Relaxed structures: C2/m Ni3Sn4(100) on R-3m B6As(01-12)

3 cells of Ni3Sn4(100) on 2 of B6As(01-12), with [001] along [01-1-1]; the film is strained by +2.1% and +1.1% in the plane and −1.3% along its normal. The learned potential PET-MAD placed the film on the substrate, for up to three pairs of terminations. DFT then relaxed up to 6 Å on each side of the interface, with the rest of the substrate held and the rest of the film rigid, and the same atoms of each slab alone.

The interface (20 As, 120 B, 18 Ni and 24 Sn atoms), relaxed in r2SCAN+rVV10:
182
Lattice="5.3108 0 0 0 12.26 0 0 0 43.2" pbc="T T F"
B 3.676 3.069 6.577
B 3.676 9.199 6.577
As 2.545 -0.001 6.741
B 5.069 2.263 6.681
B 5.069 3.874 6.684
As 2.545 6.129 6.741
B 5.069 8.393 6.681
B 5.069 10.004 6.684
B 3.617 1.594 7.434
B 3.618 4.538 7.438
B 3.617 7.724 7.434
B 3.618 10.668 7.438
B 0.916 3.068 7.758
B 0.916 9.198 7.758
B 2.628 3.066 7.94
B 2.628 9.196 7.94
B 5.209 1.631 8.25
B 5.209 7.761 8.25
B 5.207 4.504 8.253
B 5.207 10.634 8.253
As 0.968 0.002 8.591
As 0.968 6.133 8.591
B 3.733 2.108 9.16
B 5.227 3.066 9.248
B 3.731 4.021 9.163
B 3.733 8.238 9.16
B 5.227 9.196 9.248
B 3.731 10.151 9.163
B 1.864 0 10.368
B 3.347 0.954 10.435
B 3.347 5.176 10.436
B 1.864 6.13 10.368
B 3.347 7.084 10.435
B 3.347 11.306 10.436
As 0.895 3.064 10.989
As 0.895 9.194 10.989
B 1.884 1.383 11.4
B 1.884 4.747 11.4
B 1.884 7.513 11.4
B 1.884 10.877 11.4
B 4.444 0 11.653
B 4.444 6.13 11.653
B 0.883 0 11.896
B 0.883 6.13 11.896
B 3.443 1.383 12.148
B 3.443 4.747 12.148
B 3.443 7.513 12.148
B 3.443 10.877 12.148
As 4.429 3.065 12.57
As 4.429 9.195 12.57
B 1.979 0.95 13.122
B 1.979 5.18 13.122
B 1.979 7.08 13.122
B 1.979 11.31 13.122
B 3.48 0 13.186
B 3.48 6.13 13.186
B 0.074 3.065 14.321
B 0.074 9.195 14.321
B 1.575 2.115 14.385
B 1.575 4.014 14.385
B 1.575 8.245 14.385
B 1.575 10.145 14.385
As 4.436 0 14.937
As 4.436 6.13 14.937
B 0.111 1.682 15.358
B 0.111 4.448 15.358
B 0.111 7.812 15.358
B 0.111 10.578 15.358
B 2.671 3.065 15.611
B 2.671 9.195 15.611
B 4.42 3.065 15.854
B 4.42 9.195 15.854
B 1.67 1.682 16.106
B 1.67 4.448 16.106
B 1.67 7.812 16.106
B 1.67 10.578 16.106
As 2.656 0 16.528
As 2.656 6.13 16.528
B 0.206 2.115 17.08
B 1.707 3.065 17.144
B 0.206 4.014 17.08
B 0.206 8.245 17.08
B 1.707 9.195 17.144
B 0.206 10.145 17.08
B 3.612 0 18.279
B 5.113 0.95 18.343
B 5.113 5.18 18.343
B 3.612 6.13 18.279
B 5.113 7.08 18.343
B 5.113 11.31 18.343
As 2.663 3.065 18.895
As 2.663 9.195 18.895
B 3.649 1.383 19.317
B 3.649 4.747 19.317
B 3.649 7.513 19.317
B 3.649 10.877 19.317
B 0.898 0 19.569
B 0.898 6.13 19.569
B 2.647 0 19.812
B 2.647 6.13 19.812
B 5.208 1.383 20.064
B 5.208 4.747 20.064
B 5.208 7.513 20.064
B 5.208 10.877 20.064
As 0.872 9.195 20.443
As 0.902 3.065 20.511
B 3.752 0.949 21.045
B 3.752 5.181 21.045
B 3.746 7.078 21.037
B 3.746 11.312 21.037
B 5.245 0.008 21.095
B 5.245 6.121 21.095
B 1.81 9.195 22.168
B 1.896 3.065 22.276
B 3.304 8.237 22.291
B 3.305 10.153 22.292
B 3.382 2.089 22.361
B 3.382 4.041 22.361
As 0.851 0.022 22.85
As 0.851 6.108 22.85
B 1.821 7.791 23.169
B 1.821 10.599 23.17
B 1.931 1.652 23.313
B 1.93 4.478 23.313
B 4.349 9.194 23.532
B 4.484 3.065 23.627
B 0.785 9.195 23.637
B 0.937 3.065 23.791
B 3.347 7.792 24.018
B 3.348 10.597 24.018
B 3.505 1.633 24.12
B 3.505 4.498 24.12
As 4.502 6.232 24.59
As 4.501 12.158 24.59
B 1.807 8.279 24.831
B 1.807 10.11 24.831
B 2.055 2.187 24.995
B 2.054 3.942 24.995
B 3.309 9.195 25.043
B 3.595 3.065 25.166
Ni 0.29 3.064 25.919
Ni 0.491 7.309 26.195
Ni 0.49 11.079 26.195
Sn 1.568 0.974 26.945
Sn 1.568 5.154 26.945
Sn 1.94 9.194 27.104
Sn 4.02 3.063 27.855
Sn 4.067 7.108 28.023
Sn 4.067 11.279 28.023
Ni 1.34 3.063 28.613
Ni 1.375 7.134 28.653
Ni 1.375 11.253 28.653
Ni 2.92 1.071 29.212
Ni 2.92 5.056 29.212
Ni 2.94 9.193 29.434
Sn 0.206 1.062 29.846
Sn 0.206 5.065 29.846
Sn 0.235 9.193 29.892
Sn 2.569 3.063 30.979
Sn 2.555 7.11 31
Sn 2.555 11.276 31
Ni 3.962 1.019 31.836
Ni 3.962 5.106 31.836
Ni 3.962 9.193 31.836
Sn 0.044 3.065 32.688
Sn 0.044 7.151 32.688
Sn 0.044 11.238 32.688
Sn 2.462 1.021 33.87
Sn 2.462 5.108 33.87
Sn 2.462 9.194 33.87
Ni 5.075 1.023 34.289
Ni 5.075 5.109 34.289
Ni 5.075 9.196 34.289
Ni 1.332 3.064 35.008
Ni 1.332 7.151 35.008
Ni 1.332 11.238 35.008
Sn 3.947 3.065 35.781
Sn 3.947 7.152 35.781
Sn 3.947 11.239 35.781
Sn 0.871 1.024 36.697
Sn 0.871 5.111 36.697
Sn 0.871 9.198 36.697

The strained slab of C2/m Ni3Sn4(100) alone (18 Ni and 24 Sn atoms), relaxed in r2SCAN+rVV10:
42
Lattice="5.3108 0 0 0 12.26 0 0 0 24" pbc="T T F"
Ni 0.566 3.065 6.817
Ni 0.566 7.151 6.817
Ni 0.566 11.238 6.817
Sn 1.848 1.021 7.394
Sn 1.848 5.107 7.394
Sn 1.848 9.194 7.394
Sn 4.018 3.062 8.411
Sn 4.018 7.149 8.411
Sn 4.018 11.235 8.411
Ni 1.381 3.062 9.177
Ni 1.381 7.149 9.177
Ni 1.381 11.236 9.177
Ni 2.941 1.018 9.78
Ni 2.941 5.105 9.78
Ni 2.941 9.192 9.78
Sn 0.223 1.019 10.305
Sn 0.223 5.105 10.305
Sn 0.223 9.192 10.305
Sn 2.597 3.061 11.467
Sn 2.597 7.148 11.467
Sn 2.597 11.235 11.467
Ni 3.994 1.017 12.299
Ni 3.994 5.104 12.299
Ni 3.994 9.19 12.299
Sn 0.076 3.062 13.152
Sn 0.076 7.149 13.152
Sn 0.076 11.236 13.152
Sn 2.494 1.019 14.334
Sn 2.494 5.105 14.334
Sn 2.494 9.192 14.334
Ni 5.107 1.02 14.752
Ni 5.107 5.107 14.752
Ni 5.107 9.194 14.752
Ni 1.364 3.062 15.472
Ni 1.364 7.149 15.472
Ni 1.364 11.235 15.472
Sn 3.979 3.063 16.245
Sn 3.979 7.15 16.245
Sn 3.979 11.236 16.245
Sn 0.903 1.022 17.16
Sn 0.903 5.109 17.16
Sn 0.903 9.196 17.16

The interface (20 As, 120 B, 18 Ni and 24 Sn atoms), relaxed in r2SCAN+rVV10:
182
Lattice="5.3108 0 0 0 12.26 0 0 0 43.2" pbc="T T F"
B 3.676 3.069 6.57
B 3.676 9.199 6.57
As 2.545 -0.001 6.734
B 5.069 2.263 6.674
B 5.069 3.874 6.677
As 2.545 6.129 6.734
B 5.069 8.393 6.674
B 5.069 10.004 6.677
B 3.617 1.594 7.427
B 3.618 4.538 7.431
B 3.617 7.724 7.427
B 3.618 10.668 7.431
B 0.916 3.068 7.751
B 0.916 9.198 7.751
B 2.628 3.066 7.933
B 2.628 9.196 7.933
B 5.209 1.631 8.243
B 5.207 4.504 8.246
B 5.209 7.761 8.243
B 5.207 10.634 8.246
As 0.968 0.002 8.583
As 0.968 6.133 8.583
B 3.733 2.108 9.153
B 5.227 3.066 9.241
B 3.731 4.021 9.156
B 3.733 8.238 9.153
B 5.227 9.196 9.241
B 3.731 10.151 9.156
B 1.864 0 10.36
B 3.347 0.954 10.428
B 3.347 5.176 10.428
B 1.864 6.13 10.36
B 3.347 7.084 10.428
B 3.347 11.306 10.428
As 0.895 3.064 10.982
As 0.895 9.194 10.982
B 1.884 1.383 11.393
B 1.884 4.747 11.393
B 1.884 7.513 11.393
B 1.884 10.877 11.393
B 4.444 0 11.646
B 4.444 6.13 11.646
B 0.883 0 11.888
B 0.883 6.13 11.888
B 3.443 1.383 12.141
B 3.443 4.747 12.141
B 3.443 7.513 12.141
B 3.443 10.877 12.141
As 4.429 3.065 12.563
As 4.429 9.195 12.563
B 1.979 0.95 13.114
B 1.979 5.18 13.114
B 1.979 7.08 13.114
B 1.979 11.31 13.114
B 3.48 0 13.179
B 3.48 6.13 13.179
B 0.074 3.065 14.313
B 0.074 9.195 14.313
B 1.575 2.115 14.378
B 1.575 4.014 14.378
B 1.575 8.245 14.378
B 1.575 10.145 14.378
As 4.436 0 14.929
As 4.436 6.13 14.929
B 0.111 1.682 15.351
B 0.111 4.448 15.351
B 0.111 7.812 15.351
B 0.111 10.578 15.351
B 2.671 3.065 15.604
B 2.671 9.195 15.604
B 4.42 3.065 15.846
B 4.42 9.195 15.846
B 1.67 1.682 16.099
B 1.67 4.448 16.099
B 1.67 7.812 16.099
B 1.67 10.578 16.099
As 2.656 0 16.521
As 2.656 6.13 16.521
B 0.206 2.115 17.073
B 1.707 3.065 17.137
B 0.206 4.014 17.073
B 0.206 8.245 17.073
B 1.707 9.195 17.137
B 0.206 10.145 17.073
B 3.612 0 18.271
B 5.113 0.95 18.336
B 5.113 5.18 18.336
B 3.612 6.13 18.271
B 5.113 7.08 18.336
B 5.113 11.31 18.336
As 2.663 3.065 18.888
As 2.663 9.195 18.888
B 3.649 1.383 19.309
B 3.649 4.747 19.309
B 3.649 7.513 19.309
B 3.649 10.877 19.309
B 0.898 0 19.562
B 0.898 6.13 19.562
B 2.647 0 19.805
B 2.647 6.13 19.805
B 5.208 1.383 20.057
B 5.208 4.747 20.057
B 5.208 7.513 20.057
B 5.208 10.877 20.057
As 0.896 3.065 20.501
As 0.878 9.195 20.453
B 3.747 0.946 21.028
B 3.747 5.184 21.028
B 3.746 7.081 21.036
B 3.746 11.309 21.036
B 5.247 0.005 21.087
B 5.247 6.125 21.087
B 1.811 9.195 22.196
B 3.377 2.1 22.309
B 1.895 3.065 22.254
B 3.377 4.03 22.31
B 3.308 8.239 22.31
B 3.308 10.151 22.31
As 0.875 0.024 22.836
As 0.875 6.105 22.836
B 1.826 7.793 23.216
B 1.826 10.596 23.216
B 1.93 1.668 23.318
B 1.93 4.462 23.318
B 4.503 3.065 23.509
B 4.37 9.195 23.568
B 0.8 9.195 23.668
B 0.952 3.065 23.756
B 3.512 1.67 24.043
B 3.512 4.459 24.043
B 3.369 7.802 24.035
B 3.369 10.587 24.035
As 4.451 6.165 24.477
As 4.451 12.225 24.477
B 1.857 8.331 24.875
B 1.857 10.058 24.875
B 2.107 2.15 25.048
B 2.107 3.979 25.049
B 3.642 3.065 25.069
B 3.336 9.194 25.104
Sn 0.247 3.064 26.516
Sn 0.691 6.983 26.454
Sn 0.691 11.404 26.454
Ni 2.2 9.193 26.865
Ni 1.902 1.215 27.04
Ni 1.902 4.912 27.04
Sn 3.463 7.076 27.908
Sn 3.462 11.309 27.908
Sn 3.21 3.063 28.217
Sn 0.446 9.192 29.01
Sn 0.393 1.05 29.136
Sn 0.393 5.074 29.136
Ni 3.076 9.192 29.446
Ni 3.034 0.982 29.661
Ni 3.034 5.142 29.661
Ni 4.565 7.161 30.395
Ni 4.565 11.224 30.395
Ni 4.543 3.062 30.527
Sn 1.908 7.207 30.87
Sn 1.908 11.178 30.87
Sn 1.914 3.062 30.978
Sn 4.242 1.019 32.105
Sn 4.242 5.106 32.105
Sn 4.242 9.192 32.105
Ni 0.342 3.062 32.893
Ni 0.342 7.149 32.893
Ni 0.342 11.235 32.893
Sn 1.744 1.018 33.688
Sn 1.744 5.104 33.688
Sn 1.744 9.191 33.688
Sn 4.221 3.059 35.04
Sn 4.221 7.145 35.04
Sn 4.221 11.232 35.04
Ni 1.531 3.061 35.302
Ni 1.531 7.147 35.302
Ni 1.531 11.234 35.302
Ni 3.052 1.016 35.925
Ni 3.052 5.102 35.925
Ni 3.052 9.189 35.925
Sn 0.526 1.018 36.713
Sn 0.526 5.105 36.713
Sn 0.526 9.191 36.713

The strained slab of C2/m Ni3Sn4(100) alone (18 Ni and 24 Sn atoms), relaxed in r2SCAN+rVV10:
42
Lattice="5.3108 0 0 0 12.26 0 0 0 24" pbc="T T F"
Sn 0.754 3.059 6.879
Sn 0.754 7.145 6.879
Sn 0.754 11.232 6.879
Ni 1.989 1.015 7.735
Ni 1.989 5.102 7.735
Ni 1.989 9.188 7.735
Sn 3.519 3.058 8.36
Sn 3.519 7.145 8.36
Sn 3.519 11.232 8.36
Sn 0.408 1.015 9.606
Sn 0.408 5.102 9.606
Sn 0.408 9.188 9.606
Ni 3.11 1.015 10.053
Ni 3.11 5.101 10.053
Ni 3.11 9.188 10.053
Ni 4.591 3.058 10.877
Ni 4.591 7.145 10.878
Ni 4.591 11.231 10.878
Sn 1.976 3.058 11.334
Sn 1.976 7.145 11.334
Sn 1.976 11.231 11.334
Sn 4.297 1.015 12.539
Sn 4.297 5.101 12.539
Sn 4.297 9.188 12.539
Ni 0.397 3.058 13.328
Ni 0.397 7.144 13.328
Ni 0.397 11.231 13.328
Sn 1.799 1.013 14.122
Sn 1.799 5.1 14.122
Sn 1.799 9.187 14.122
Sn 4.276 3.054 15.474
Sn 4.276 7.141 15.474
Sn 4.276 11.228 15.474
Ni 1.586 3.056 15.737
Ni 1.586 7.143 15.737
Ni 1.586 11.23 15.737
Ni 3.107 1.011 16.36
Ni 3.107 5.098 16.36
Ni 3.107 9.185 16.36
Sn 0.581 1.014 17.147
Sn 0.581 5.1 17.147
Sn 0.581 9.187 17.147

The interface (20 As, 120 B, 18 Ni and 24 Sn atoms), relaxed in r2SCAN+rVV10:
182
Lattice="5.3108 0 0 0 12.26 0 0 0 43.2" pbc="T T F"
B 3.676 3.069 6.554
B 3.676 9.199 6.554
As 2.545 -0.001 6.718
B 5.069 2.263 6.658
B 5.069 3.874 6.661
As 2.545 6.129 6.718
B 5.069 8.393 6.658
B 5.069 10.004 6.661
B 3.617 1.594 7.411
B 3.618 4.538 7.415
B 3.617 7.724 7.411
B 3.618 10.668 7.415
B 0.916 3.068 7.735
B 0.916 9.198 7.735
B 2.628 3.066 7.917
B 2.628 9.196 7.917
B 5.209 1.631 8.227
B 5.207 4.504 8.23
B 5.209 7.761 8.227
B 5.207 10.634 8.23
As 0.968 0.002 8.568
As 0.968 6.133 8.568
B 3.733 2.108 9.137
B 3.731 4.021 9.14
B 3.733 8.238 9.137
B 3.731 10.151 9.14
B 5.227 3.066 9.226
B 5.227 9.196 9.226
B 1.864 0 10.345
B 1.864 6.13 10.345
B 3.347 0.954 10.412
B 3.347 5.176 10.413
B 3.347 7.084 10.412
B 3.347 11.306 10.413
As 0.895 3.064 10.966
As 0.895 9.194 10.966
B 1.884 1.383 11.377
B 1.884 4.747 11.377
B 1.884 7.513 11.377
B 1.884 10.877 11.377
B 4.444 0 11.63
B 4.444 6.13 11.63
B 0.883 0 11.872
B 0.883 6.13 11.872
B 3.443 1.383 12.125
B 3.443 4.747 12.125
B 3.443 7.513 12.125
B 3.443 10.877 12.125
As 4.429 3.065 12.547
As 4.429 9.195 12.547
B 1.979 0.95 13.099
B 1.979 5.18 13.099
B 1.979 7.08 13.099
B 1.979 11.31 13.099
B 3.48 0 13.163
B 3.48 6.13 13.163
B 0.074 3.065 14.297
B 0.074 9.195 14.297
B 1.575 2.115 14.362
B 1.575 4.014 14.362
B 1.575 8.245 14.362
B 1.575 10.145 14.362
As 4.436 0 14.914
As 4.436 6.13 14.914
B 0.111 1.682 15.335
B 0.111 4.448 15.335
B 0.111 7.812 15.335
B 0.111 10.578 15.335
B 2.671 3.065 15.588
B 2.671 9.195 15.588
B 4.42 3.065 15.831
B 4.42 9.195 15.831
B 1.67 1.682 16.083
B 1.67 4.448 16.083
B 1.67 7.812 16.083
B 1.67 10.578 16.083
As 2.656 0 16.505
As 2.656 6.13 16.505
B 0.206 2.115 17.057
B 1.707 3.065 17.121
B 0.206 4.014 17.057
B 0.206 8.245 17.057
B 1.707 9.195 17.121
B 0.206 10.145 17.057
B 3.612 0 18.256
B 5.113 0.95 18.32
B 5.113 5.18 18.32
B 3.612 6.13 18.256
B 5.113 7.08 18.32
B 5.113 11.31 18.32
As 2.663 3.065 18.872
As 2.663 9.195 18.872
B 3.649 1.383 19.294
B 3.649 4.747 19.294
B 3.649 7.513 19.294
B 3.649 10.877 19.294
B 0.898 0 19.546
B 0.898 6.13 19.546
B 2.647 0 19.789
B 2.647 6.13 19.789
B 5.208 1.383 20.041
B 5.208 4.747 20.041
B 5.208 7.513 20.041
B 5.208 10.877 20.041
As 0.882 3.065 20.445
As 0.888 9.191 20.459
B 3.742 0.95 21.014
B 3.75 5.18 21.014
B 3.748 7.079 21.021
B 3.744 11.309 21.012
B 5.238 0.001 21.077
B 5.241 6.133 21.072
B 1.842 3.071 22.182
B 1.851 9.172 22.206
B 3.326 2.111 22.284
B 3.342 4.022 22.286
B 3.349 8.23 22.314
B 3.339 10.153 22.29
As 0.839 0.004 22.84
As 0.847 6.136 22.828
B 1.857 1.675 23.22
B 1.868 4.478 23.187
B 1.869 10.596 23.205
B 1.876 7.776 23.267
B 4.406 3.074 23.541
B 4.431 9.207 23.552
B 0.843 3.093 23.671
B 0.866 9.173 23.691
B 3.409 1.673 24.019
B 3.417 4.468 24.026
B 3.427 10.617 24.019
B 3.442 7.815 24.056
As 4.46 0.022 24.56
As 4.407 6.128 24.56
B 1.921 4.002 24.846
B 1.952 10.043 24.825
B 1.925 2.253 24.867
B 1.984 8.305 24.958
B 3.422 3.071 25.099
B 3.453 9.22 25.094
Sn 1.053 5.612 26.358
Sn 0.734 1.484 26.613
Sn 0.691 10.379 26.604
Ni 3.45 2.002 26.851
Ni 1.957 7.88 27.04
Ni 3.478 9.935 27.011
Ni 3.63 5.877 27.113
Ni 2.003 3.809 27.991
Sn 4.735 7.928 28.007
Ni 1.918 12.047 28.075
Sn 4.649 3.827 28.159
Sn 4.419 12.06 28.431
Sn 2.263 5.958 29.388
Sn 2.198 9.834 29.37
Sn 2.206 1.821 29.553
Ni 0.791 7.896 30.219
Ni 0.784 3.861 30.278
Ni 0.758 11.988 30.348
Sn 4.694 1.82 31.111
Sn 4.682 5.885 31.06
Sn 4.672 9.925 31.066
Sn 2.358 3.833 32.257
Sn 2.358 7.92 32.257
Sn 2.358 12.006 32.257
Ni 5 3.836 32.769
Ni 5 7.923 32.769
Ni 5 12.01 32.769
Ni 3.495 1.791 33.504
Ni 3.495 5.878 33.504
Ni 3.495 9.964 33.504
Sn 0.812 1.791 34.039
Sn 0.812 5.877 34.039
Sn 0.812 9.964 34.039
Sn 3.892 3.837 35.261
Sn 3.892 7.923 35.261
Sn 3.892 12.01 35.261
Ni 2.407 1.794 35.884
Ni 2.407 5.881 35.884
Ni 2.407 9.968 35.884
Sn 1.184 3.84 36.764
Sn 1.184 7.926 36.764
Sn 1.184 12.013 36.764

The strained slab of C2/m Ni3Sn4(100) alone (18 Ni and 24 Sn atoms), relaxed in r2SCAN+rVV10:
42
Lattice="5.3108 0 0 0 12.26 0 0 0 24" pbc="T T F"
Sn 0.917 1.782 6.941
Sn 0.917 5.869 6.941
Sn 0.917 9.956 6.941
Ni 3.439 1.782 7.635
Ni 3.439 5.869 7.635
Ni 3.439 9.956 7.635
Ni 1.925 3.826 8.262
Ni 1.925 7.912 8.262
Ni 1.925 11.999 8.262
Sn 4.588 3.825 8.531
Sn 4.588 7.912 8.531
Sn 4.588 11.999 8.531
Sn 2.175 1.782 9.899
Sn 2.175 5.869 9.899
Sn 2.175 9.956 9.899
Ni 0.748 3.826 10.644
Ni 0.748 7.912 10.644
Ni 0.748 11.999 10.644
Sn 4.652 1.783 11.465
Sn 4.652 5.87 11.465
Sn 4.652 9.956 11.466
Sn 2.311 3.824 12.642
Sn 2.311 7.911 12.642
Sn 2.311 11.998 12.642
Ni 4.953 3.827 13.154
Ni 4.953 7.914 13.154
Ni 4.953 12.001 13.154
Ni 3.448 1.782 13.889
Ni 3.448 5.869 13.889
Ni 3.448 9.955 13.889
Sn 0.765 1.782 14.424
Sn 0.765 5.868 14.424
Sn 0.765 9.955 14.424
Sn 3.844 3.828 15.646
Sn 3.844 7.914 15.646
Sn 3.844 12.001 15.646
Ni 2.359 1.786 16.27
Ni 2.359 5.872 16.27
Ni 2.359 9.959 16.27
Sn 1.137 3.831 17.149
Sn 1.137 7.917 17.149
Sn 1.137 12.004 17.149
